Relaxed structures: amorphous Si50La21Ti19Al10 oxide

A learned potential made each cell by melting and quenching, and DFT then relaxed it at 0 K.

A cell of the glass, with its volume free (Al3La7O65Si18Ti7), relaxed in r2SCAN+rVV10:
100
Lattice="11.0284 0 0 0 11.0284 0 0 0 11.0284" pbc="T T T"
Si 2.145 10.665 0.113
O 1.553 6.394 0.219
O 6.654 6.609 0.239
Si 9.189 1.015 0.256
Si 4.673 4.096 0.294
La 8.258 8.26 0.37
O 6.525 9.68 0.437
O 7.759 1.778 0.653
O 10.325 2.036 0.824
O 6.188 3.751 0.87
O 1.812 9.102 0.99
O 9.309 10.641 1.024
O 10.472 7.269 1.083
O 2.11 0.72 1.258
O 10.978 4.533 1.375
Si 0.476 6.054 1.444
O 3.782 4.688 1.46
Ti 5.345 10.344 1.611
O 5.002 1.139 1.911
La 3.412 7.138 1.866
Si 10.311 3.183 1.979
O 4.248 9.146 2.225
La 2.964 2.292 2.54
O 8.849 3.491 2.657
Al 9.635 10.224 2.709
O 1.28 6.375 2.789
O 8.527 8.802 2.752
O 0.269 10.043 3.017
La 6.731 1.996 3.134
O 6.489 10.362 3.177
O 0.032 2.738 3.365
O 6.249 7.645 3.704
Si 7.207 8.999 3.72
O 8.998 0.388 3.911
O 4.96 3.143 3.914
O 2.496 0.267 4.236
O 2.405 4.038 4.236
O 3.768 6.73 4.168
Si 1.228 10.213 4.305
Ti 9.616 3.528 4.523
Si 5.204 7.028 4.807
O 1.62 8.803 4.944
O 7.699 3.698 4.964
La 1.503 6.492 5.127
Ti 3.874 4.003 5.182
O 5.619 5.461 5.237
O 7.758 9.121 5.196
O 0.243 0.09 5.315
Si 9.749 0.531 5.342
O 10.637 4.683 5.281
Al 3.371 0.55 5.764
O 9.749 2.113 5.803
O 3.471 2.316 5.87
O 4.74 10.57 5.935
Si 6.817 4.594 5.958
O 5.177 7.936 6.134
La 1.249 2.841 6.5
O 2.812 5.023 6.581
O 7.777 5.724 6.6
O 9.038 10.924 6.69
Al 7.937 9.552 6.811
Si 5.102 9.375 6.933
O 5.943 3.716 7.029
O 2.239 0.485 7.103
O 0.563 6.737 7.445
O 7.241 1.488 7.487
O 8.666 8.038 7.519
O 0.259 9.621 7.608
O 6.488 9.641 7.699
Si 7.903 6.617 7.916
O 11 1.429 8.029
Ti 9.061 1.593 7.98
Ti 10.594 8.079 8.038
Si 6.105 2.45 8.081
O 3.94 9.17 8.054
O 9.104 3.396 8.191
Ti 1.078 0.062 8.397
O 4.686 1.754 8.424
O 2.456 3.201 8.557
O 6.456 6.792 8.617
La 2.114 5.524 8.882
O 8.927 5.95 8.96
Si 3.367 2.132 9.331
Si 9.559 4.473 9.341
O 0.1 4.581 9.422
O 2.055 8.085 9.431
O 6.653 3.026 9.494
Si 3.541 8.769 9.542
O 2.421 0.868 9.708
O 9.064 0.888 9.675
O 10.201 8.29 9.79
O 4.824 5.101 10.007
Si 5.684 6.515 10.031
O 4.441 7.56 10.153
O 0.816 10.262 10.208
O 3.615 9.986 10.612
O 3.916 2.769 10.748
O 8.704 4.057 10.698
Si 7.357 3.183 10.92
Ti 0.746 8.244 10.889

A cell of the glass, with its volume free (Al4La8O64Si17Ti6), relaxed in r2SCAN+rVV10:
99
Lattice="11.085 0 0 0 11.085 0 0 0 11.085" pbc="T T T"
O 9.536 3.087 -0.001
O 0.637 7.963 0
O 8.376 9.289 0.141
Si 7.287 10.492 0.374
O 10.971 1.158 0.537
O 4.862 7.45 0.529
O 8.117 0.757 0.592
La 2.552 0.707 0.705
O 6.029 4.215 0.692
O 3.399 9.58 0.654
Si 10.932 2.795 0.755
O 10.198 5.639 0.973
O 7.783 6.673 1.047
La 10.754 9.795 0.967
O 4.732 1.615 1.115
O 6.208 9.97 1.397
Al 4.8 8.958 1.49
Si 8.867 5.746 1.878
O 2.93 2.73 2.328
O 0.202 3.111 2.302
Si 6.504 4.248 2.278
O 8.139 4.342 2.285
O 1.174 10.725 2.411
Si 4.359 2.026 2.738
O 0.318 8.129 2.715
O 5.951 2.791 2.889
O 5.911 5.555 2.953
O 3.942 0.381 3.07
Ti 1.853 4.114 3.193
O 9.275 6.563 3.241
O 4.634 8.99 3.27
O 3.197 5.161 3.358
O 0.589 5.476 3.483
Si 10.862 6.843 3.539
Si 4.834 10.453 3.999
O 8.27 1.908 4.132
La 1.656 9.471 4.114
O 6.192 0.15 4.365
La 10.508 2.093 4.463
O 4.32 2.298 4.538
Ti 6.665 1.987 4.686
O 1.799 3.046 4.789
La 4.715 6.059 4.8
O 10.713 10.627 5.024
O 10.989 7.478 5.058
O 6.432 3.864 5.26
O 2.745 7.494 5.36
O 4.006 10.19 5.428
Si 3.219 2.865 5.606
O 10.187 3.758 5.886
O 3.676 4.274 6.251
O 5.629 8.185 6.282
Si 10.639 7.455 6.619
Ti 10.028 10.438 6.624
O 6.975 1.883 6.689
Si 4.593 9.346 6.71
O 9.548 1.189 6.789
O 3.019 1.813 6.858
Si 2.502 7.48 6.936
O 9.498 8.591 6.864
Ti 6.52 3.841 7.043
O 9.896 6.1 7.07
O 5.698 5.549 7.171
Si 9.836 4.452 7.254
La 7.452 6.963 7.416
O 0.941 7.669 7.411
Si 8.151 1.251 7.613
O 8.222 4.397 7.617
O 3.26 8.839 7.556
O 0.475 10.357 7.553
O 7.874 10.7 7.69
O 3.104 6.326 7.833
O 5.301 10.341 7.788
Al 4.056 4.834 8.034
O 5.206 3.368 8.278
Si 2.658 2.037 8.428
O 10.804 4.007 8.486
O 2.411 3.705 8.623
Si 6.657 10.098 8.612
O 1.157 1.473 8.709
Si 0.495 0.016 9.016
O 7.034 8.594 8.991
O 8.076 1.884 9.09
Si 1.035 4.203 9.44
O 10.035 0.148 9.486
O 3.62 1.473 9.573
O 6.78 6.271 9.724
O 1.083 5.759 9.829
O 9.428 7.046 9.774
O 4.26 5.31 9.855
O 6.46 10.855 10.033
La 2.666 8.081 10.145
O 1.382 10.296 10.092
La 5.757 2.266 10.311
Al 9.257 1.449 10.476
Ti 7.939 7.554 10.536
Al 10.857 6.515 10.714
O 1.06 3.368 10.846
Ti 5.493 5.857 10.951

A cell of the glass, with its volume free (Al3La7O65Si18Ti7), relaxed in r2SCAN+rVV10:
100
Lattice="10.9841 0 0 0 10.9841 0 0 0 10.9841" pbc="T T T"
O 0.992 0.958 0.159
O 7.253 5.892 0.19
O 7.383 10.958 0.195
Ti 1.884 5.371 0.31
O 5.722 3.586 0.54
O 0.486 6.629 0.515
O 3.156 7.546 0.738
La 7.334 8.375 0.908
O 9.709 0.048 1.112
O 9.283 4.152 1.098
O 0.922 9.164 1.124
Si 6.35 4.989 1.178
O 4.77 1.132 1.3
Ti 4.144 2.97 1.32
O 4.967 5.821 1.402
Si 0.091 0.822 1.483
O 2.708 4.235 1.483
Si 8.133 0.328 1.597
Si 4.256 7.17 1.877
O 8.131 1.907 1.975
O 10.75 2.24 2.197
Si 9.291 3.039 2.204
O 3.214 10.056 2.214
O 5.36 8.218 2.39
Si 1.671 9.634 2.437
Si 3.929 0.516 2.543
O 2.666 1.543 2.649
O 6.996 4.615 2.556
O 8.417 7.237 2.554
O 7.636 10.256 2.689
O 0.717 10.952 2.821
O 4.421 3.384 2.995
O 3.244 6.686 3.111
O 1.088 5.18 3.211
Ti 2.94 4.486 3.498
O 1.574 8.64 3.702
O 9.138 3.553 3.802
O 4.832 0.434 3.868
Si 8.635 7.004 4.128
Ti 1.518 1.604 4.237
Al 7.331 4.226 4.177
O 10.285 6.905 4.438
Si 2.699 7.605 4.379
Si 0.432 5.75 4.546
La 6.085 9.191 4.466
O 6.729 2.713 4.635
O 2.132 3.208 4.573
O 7.895 5.753 4.82
O 10.764 1.836 4.91
O 4.006 5.044 4.871
O 8.31 8.405 4.92
Al 5.522 1.618 5.082
O 3.896 8.285 5.116
Si 9.981 3.209 5.216
O 1.694 6.604 5.273
La 10.386 9.575 5.309
O 1.937 0.335 5.461
O 10.871 4.543 5.5
O 6.134 0.231 6.036
O 4.356 2.54 6.025
Si 4.401 4.144 6.168
O 8.982 3 6.462
O 5.947 4.613 6.541
O 1.483 9.107 6.717
Si 2.235 10.533 6.902
O 5.923 8.82 6.981
O 9.597 10.23 7.088
O 3.837 10.578 7.12
Si 5.44 10.373 7.23
O 3.425 4.696 7.361
La 2.175 6.891 7.741
Si 8.708 2.99 8.062
Si 6.27 4.748 8.123
O 1.617 0.366 8.188
O 7.85 4.365 8.446
O 0.403 5.453 8.408
O 1.823 3.009 8.622
O 5.977 6.254 8.584
O 3.884 8.184 8.612
O 7.984 1.715 8.695
O 6.007 10.643 8.704
O 10.124 3.191 8.841
Ti 5.939 8.053 8.766
O 5.306 3.656 8.862
Al 3.476 3.825 8.965
Si 0.572 3.953 8.988
La 8.832 10.315 9.094
O 7.599 8.357 9.351
O 1.574 8.292 9.745
Ti 2.232 1.07 9.771
O 2.941 5.315 9.862
La 5.921 1.505 10.053
O 3.543 2.415 10.239
O 3.318 10.676 10.199
Ti 3.504 8.8 10.25
La 9.414 5.643 10.454
O 9.913 8.39 10.488
O 0.644 4.194 10.63
O 5.311 8.521 10.567
Si 0.458 8.16 10.916

A cell of the glass, with its volume free (Al4La8O66Si17Ti7), relaxed in r2SCAN+rVV10:
102
Lattice="11.0146 0 0 0 11.0146 0 0 0 11.0146" pbc="T T T"
O 10.419 9.517 0.076
Al 1.996 9.742 0.133
Si 10.505 0.121 0.207
O 5.537 7.605 0.409
Si 9.839 8.047 0.395
La 5.751 10.02 0.49
O 2.803 5.014 0.68
Ti 7.148 6.872 0.736
O 8.246 8.341 0.717
La 2.364 2.115 0.803
O 5.134 2.059 0.832
O 7.944 5.193 1.206
O 10.583 6.967 1.269
O 0.534 3.436 1.598
O 10.092 0.625 1.672
O 1.611 9.408 1.777
O 7.101 0.227 2.182
O 3.24 7.232 2.249
O 8.082 2.786 2.274
Al 8.649 1.15 2.384
Ti 3.032 5.441 2.394
O 4.696 9.463 2.351
Si 8.331 4.379 2.529
O 6.877 7.165 2.77
O 3.087 3.013 2.932
O 4.803 5.101 2.933
O 9.838 4.67 2.99
O 2.026 0.574 3.069
La 5.5 2.857 3.118
Si 0.335 4.105 3.06
Si 3.913 8.358 3.229
O 1.425 5.256 3.328
Si 1.635 9.987 3.254
O 7.28 4.721 3.728
O 9.074 8.454 3.764
Si 7.027 10.998 3.839
Al 5.89 6.063 4.014
Si 7.533 8.036 3.977
O 8.562 0.582 4.094
O 2.77 9.181 4.105
O 0.237 9.909 4.098
Ti 2.19 2.016 4.181
O 0.503 2.924 4.208
O 6.775 9.459 4.207
O 4.717 7.489 4.374
O 5.955 0.954 4.525
Si 10.198 8.934 4.831
O 7.141 7.066 5.228
O 3.617 2.131 5.404
O 10.878 7.574 5.364
O 5.741 4.917 5.518
O 9.448 5.214 5.513
O 7.874 2.856 5.742
O 1.506 0.937 5.789
La 10.085 1.641 5.829
Ti 7.739 4.611 5.816
O 9.497 9.819 6.055
O 3.285 5.111 6.183
Si 10.318 6.329 6.269
Si 2.786 1.449 6.669
La 5.281 8.194 6.7
Si 4.743 4.816 6.832
O 6.844 9.966 6.837
La 6.164 1.49 6.984
O 0.521 5.645 7.015
Al 2.181 5.863 7.255
Si 8.377 10.153 7.251
O 3.876 0.472 7.388
O 9.333 7.039 7.367
O 8.533 0.73 7.547
O 2.121 2.561 7.629
O 4.97 3.397 7.558
O 7.546 4.829 7.616
O 2.637 7.526 7.707
O 10.146 2.715 7.763
O 5.044 6.11 7.828
O 0.273 8.644 8.149
Si 9.824 8.057 8.501
O 2.348 10.141 8.546
Si 1.824 8.619 8.601
O 8.757 9.273 8.563
O 2.43 4.989 8.805
O 4.774 9.179 8.796
Ti 9.059 2.252 9.042
Si 2.243 3.377 9.003
Si 3.961 10.606 8.973
O 7.129 2.533 9.18
O 5.266 0.672 9.353
Ti 7.382 4.664 9.401
O 3.503 2.724 9.818
O 9.079 3.971 9.922
O 9.929 7.288 9.916
O 1.029 3.151 10.023
O 7.366 6.381 9.973
Ti 5.353 2.531 10.119
La 4.102 6.4 10.061
O 9.582 0.909 10.166
O 5.656 4.385 10.238
O 2.004 8.208 10.19
O 3.539 10.552 10.697
O 1.078 0.286 10.944
La 10.972 5.068 10.948

A cell of the glass, with its volume free (Al3La7O65Si18Ti7), relaxed in r2SCAN+rVV10:
100
Lattice="11.3451 0 0 0 11.3451 0 0 0 11.3451" pbc="T T T"
O 10.98 2.734 0.146
O 0.472 7.375 0.183
Si 2.675 11.322 0.352
La 4.419 3.499 0.513
O 2.376 9.754 0.656
O 10.161 5.553 0.778
Ti 8.423 4.392 1.227
Si 9.188 9.507 1.474
O 10.63 10.231 1.46
O 3.041 0.951 1.605
O 6.896 3.375 1.657
Si 11.079 2.874 1.774
O 7.531 5.955 1.813
O 9.333 7.976 2.035
O 0.915 3.891 2.201
O 9.627 3.46 2.28
O 11.283 1.354 2.359
O 8.161 10.238 2.48
O 3.567 4.724 2.582
La 11.332 6.454 2.701
Si 11.246 11.124 2.693
Si 8.209 7.023 2.801
O 4.866 2.037 3.017
Si 3.428 1.28 3.155
O 1.244 10.403 3.235
O 7.031 8.039 3.321
Ti 6.576 2.741 3.39
O 5.886 10.452 3.583
Ti 2.266 4.097 3.677
Si 7.281 9.642 3.706
O 2.375 2.276 3.849
O 9.102 6.255 3.904
O 7.739 1.627 4.004
O 10.35 10.787 3.998
O 3.527 11.273 4.034
La 5.03 6.002 4.25
O 0.929 5.25 4.349
O 6.608 4.205 4.469
O 0.14 7.977 4.547
O 3.229 7.419 4.687
Ti 0.518 9.673 4.847
Si 4.859 10.782 4.766
O 7.81 9.795 5.212
O 3.253 4.664 5.33
La 9.142 0.673 5.545
O 4.721 9.402 5.648
O 6.531 6.769 5.82
O 5.221 0.57 5.865
Si 3.357 8.513 5.858
O 2.034 9.415 5.887
La 8.266 5.313 5.982
O 10.605 2.421 6.336
La 1.276 6.375 6.276
O 10.954 10.38 6.412
O 3.524 2.339 6.907
Al 3.544 4.038 6.951
Si 4.232 0.967 7.113
O 10.535 5.62 7.19
O 3.442 7.652 7.239
La 6.88 8.629 7.152
O 7.788 0.735 7.394
O 8.623 7.264 7.462
O 5.05 4.569 7.563
O 3.27 11.179 7.719
O 11.198 8.045 7.767
Si 10.76 2.316 7.895
O 2.216 4.691 7.965
Si 10.062 6.903 8.075
Ti 11.054 9.929 8.143
O 5.331 0.855 8.434
O 10.889 0.764 8.484
O 7.433 4.74 8.454
O 9.478 3.056 8.617
Si 6.962 0.937 8.712
Si 5.833 5.188 8.817
O 5.684 6.805 8.77
Al 4.234 7.793 8.82
O 5.066 9.329 8.806
O 9.345 9.814 8.832
O 0.641 2.831 8.909
Al 4.279 10.82 9.116
Si 8.149 3.568 9.355
Si 1.622 4.098 9.382
O 7.122 2.33 9.498
O 0.974 9.702 9.503
O 9.936 6.686 9.685
O 7.244 11.072 9.775
O 2.997 7.696 10.036
O 0.667 5.21 10.07
Si 8.734 10.54 10.162
O 5.469 4.628 10.279
Ti 11.209 1.334 10.38
O 2.714 3.548 10.404
O 3.888 0.101 10.66
O 9.662 0.395 10.725
O 8.44 4.124 10.812
Si 10.936 6.142 10.837
Ti 1.666 8.612 10.758
O 1.307 0.6 11.069
O 8.587 9.43 11.33

A cell of the glass, with its volume free (Al4La8O66Si18Ti6), relaxed in r2SCAN+rVV10:
102
Lattice="11.1936 0 0 0 11.1936 0 0 0 11.1936" pbc="T T T"
Si 8.014 7.446 0.016
O 0.562 2.143 0.152
Al 0.804 9.982 0.277
O 10.349 10.822 0.314
Si 8.869 10.195 0.48
O 9.016 8.592 0.565
O 2.538 10.55 0.588
O 6.602 7.383 0.717
Si 10.203 5.7 0.757
O 6.776 2.405 0.934
Al 10.335 2.564 1.223
Si 2.906 6.524 1.151
O 10.22 4.258 1.399
O 5.233 10.44 1.368
O 3.137 4.965 1.507
O 4.111 7.517 1.56
O 7.919 10.67 1.711
O 3.691 1.273 1.757
Si 3.64 10.847 1.769
O 10.373 6.812 1.945
O 0.595 9.239 1.904
La 5.032 3.203 2.073
O 1.705 6.79 2.209
Si 0.367 7.778 2.432
Si 6.492 10.487 2.457
O 10.741 1.754 2.696
Al 4.556 8.447 3.011
O 3.427 9.834 3.05
O 6.217 9.071 3.243
Ti 2.457 4.852 3.291
O 2.386 3.093 3.477
O 6.353 0.44 3.602
O 4.188 5.117 3.899
O 6.039 2.999 4.04
O 0.345 7.869 4.05
O 8.522 1.948 4.079
Ti 10.29 1.468 4.38
Si 6.963 1.759 4.401
O 1.234 5.388 4.481
O 4.375 7.58 4.529
O 2.42 0.754 4.731
O 10.762 10.931 4.654
Si 2.031 2.27 4.886
Si 4.742 6.092 5.097
Si 0.667 6.756 5.191
La 1.727 9.879 5.198
O 0.465 2.597 5.263
O 8.386 10.064 5.596
O 6.226 6.184 5.678
La 6.586 8.761 5.732
O 3.027 2.958 6.009
O 1.926 7.327 6.017
O 6.869 1.53 6.064
O 10.642 6.213 6.074
O 10.878 8.789 6.331
Ti 9.935 10.409 6.345
O 3.857 5.517 6.391
O 9.495 1.203 6.456
O 4.386 9.793 6.554
O 8.247 7.477 6.844
O 0.542 0.086 7.049
O 8.478 3.541 7.028
Si 8.187 1.934 7.051
Si 3.411 4.073 7.075
La 10.86 4.056 7.292
Ti 9.92 7.51 7.417
Al 2.447 6.549 7.511
O 2.13 4.726 7.822
La 7.397 5.492 7.797
La 5.341 0.588 7.91
Si 3.709 9.191 7.9
O 2.137 9.603 7.863
O 6.793 9.8 7.972
O 4.58 3.526 8.078
O 3.777 7.581 8.079
Si 1.563 11.105 8.248
O 9.62 5.907 8.34
O 9.455 9.399 8.284
O 2.839 0.934 8.365
O 7.699 1.4 8.494
O 1.047 6.916 8.544
O 10.91 2.338 8.755
Si 7.99 9.468 8.972
O 4.385 9.821 9.226
O 5.354 5.746 9.348
O 6.709 3.641 9.625
Si 5.155 4.156 9.565
O 7.632 7.947 9.634
O 0.918 11.146 9.777
O 5.492 1.214 10.076
Ti 10.666 1.32 10.139
Si 1.055 7.07 10.132
O 8.014 10.49 10.286
La 5.003 7.879 10.373
Ti 7.112 1.976 10.457
La 2.879 1.645 10.636
O 0.637 8.525 10.551
O 4.204 3.617 10.727
O 2.622 6.824 10.77
O 0.229 5.884 10.881
O 9.184 1.967 11.105
O 8.802 6.039 11.189
